La2Au3Sn6 (I4mm)

This crystal was derived from La2Cu3Sn6 (I4mm; itself a constructed crystal) by replacing Cu by Au.

Method
Structure relaxed by r2SCAN in the program VASP. Also run on that structure: N12 (VASP). Relaxed separately: PBEsol (Quantum ESPRESSO) and the machine-learned potential PET-OMat-S.

Computing times, on virtual CPUs of a shared Intel Xeon server
Method | k-points | One run
r2SCAN (VASP) | 8×8×8 | not given
PBEsol (Quantum ESPRESSO) | 8×8×8 | 15 min on 16 CPUs
N12 (VASP) | 8×8×8 | not given
PET-OMat-S | n/a | under 1 s on 1 CPU
One run is the wall time to compute the 11-atom cell from scratch, at fixed geometry with those k-points, plus any analysis of its bands, orbitals and charges, which differs between methods.

A machine-learned potential finds that this structure, once disturbed, distorts and gains at least 12 meV per atom. N12 is a nonseparable gradient functional of the Minnesota family, fitted to molecules and solids. The density of states is a broadened average over interpolated bands, and can be 20% or more from the value at the Fermi level itself.

Structure
The crystal is tetragonal, I4mm (No. 107), with a = 4.584 Å, c = 27.181 Å. Its sites are Au 2a (0, 0, 0.4476), 4b (0, 1/2, 0.0989); Sn 2a (0, 0, 0.5442), 2a (0, 0, 0.1605), 4b (0, 1/2, 0.3902), 4b (0, 1/2, 0.2839); La 2a (0, 0, 0.9985), 2a (0, 0, 0.6911).

Stability
At 0 K, PET-OMat-S finds it unstable, with imaginary vibration at the zone centre (down to 28i cm⁻¹).

Properties
Method | Formation energy (eV/atom) | Volume per atom (Å³) | Density of states within 0.4 eV of E_F (states/eV per atom)
r2SCAN | −0.541 | 25.97 | 0.37
PBEsol | −0.557 | 25.07 | 0.39
PET-OMat-S | −0.528 | 26.44 | n/a
N12 | n/a | n/a | 0.46

It has no band gap in r2SCAN.